Relaxed crystal structures

GeBrCl (C2/m), relaxed in rev-vdW-DF2:
{"group": "C2/m", "cell": {"a": 12.353, "b": 3.955, "c": 7.082, "beta": 100.24}, "sites": [["Ge", "4i", 0.2425, 0, 0.2349], ["Br", "4i", 0.3857, 0, 0.6533], ["Cl", "4i", 0.1305, 0, 0.9098]]}

GeICl (P3m1), relaxed in rev-vdW-DF2:
{"group": "P3m1", "cell": {"a": 4.085, "c": 6.302}, "sites": [["Ge", "1a", 0, 0, 0], ["I", "1b", "1/3", "2/3", 0.29], ["Cl", "1c", "2/3", "1/3", 0.7793]]}

GeICl (P4mm), relaxed in rev-vdW-DF2:
{"group": "P4mm", "cell": {"a": 4.278, "c": 5.468}, "sites": [["Ge", "1a", 0, 0, 0], ["I", "1b", 0.5, 0.5, 0.0896], ["Cl", "1a", 0, 0, 0.5903]]}

GeBrCl (P4mm), relaxed in rev-vdW-DF2:
{"group": "P4mm", "cell": {"a": 4.058, "c": 5.465}, "sites": [["Ge", "1a", 0, 0, 0], ["Br", "1b", 0.5, 0.5, 0.0701], ["Cl", "1a", 0, 0, 0.5922]]}

GeBrCl (Pmn21), relaxed in rev-vdW-DF2:
{"group": "Pmn2_1", "cell": {"a": 4.007, "b": 6.269, "c": 6.708}, "sites": [["Ge", "2a", 0, 0.231, 0], ["Cl", "2a", 0, 0.0098, 0.3121], ["Br", "2a", 0, 0.5108, 0.6348]]}

NaGeCl3 (P63), relaxed in rev-vdW-DF2:
{"group": "P6_3", "cell": {"a": 6.685, "c": 6.887}, "sites": [["Na", "2a", 0, 0, 0.04], ["Ge", "2b", "1/3", "2/3", -0.0257], ["Cl", "6c", 0.0349, 0.3464, 0.7926]]}

GeBrCl (Cmc21), relaxed in rev-vdW-DF2:
{"group": "Cmc2_1", "cell": {"a": 3.847, "b": 13.522, "c": 6.568}, "sites": [["Ge", "4a", 0, 0.3719, 0], ["Br", "4a", 0, 0.2077, 0.1821], ["Cl", "4a", 0, 0.9392, 0.2147]]}

CsGeBr2Cl (Cm), relaxed in rev-vdW-DF2:
{"group": "Cm", "cell": {"a": 7.907, "b": 7.844, "c": 5.378, "beta": 89.18}, "sites": [["Cs", "2a", 0, 0, 0], ["Ge", "2a", 0.4868, 0, 0.4709], ["Cl", "2a", 0.4994, 0, 0.0265], ["Br", "4b", 0.2575, 0.2458, 0.503]]}

NaGeCl3 (R3c), relaxed in rev-vdW-DF2:
{"group": "R3c", "cell": {"a": 6.743, "c": 19.694}, "sites": [["Na", "6a", 0, 0, 0.31], ["Ge", "6a", 0, 0, 0.007], ["Cl", "18b", 0.0166, 0.3248, 0.0689]]}

LiGeCl3 (R3c), relaxed in rev-vdW-DF2:
{"group": "R3c", "cell": {"a": 6.712, "c": 18.172}, "sites": [["Li", "6a", 0, 0, 0.184], ["Ge", "6a", 0, 0, 0.0031], ["Cl", "18b", -0.0549, 0.2617, 0.0839]]}
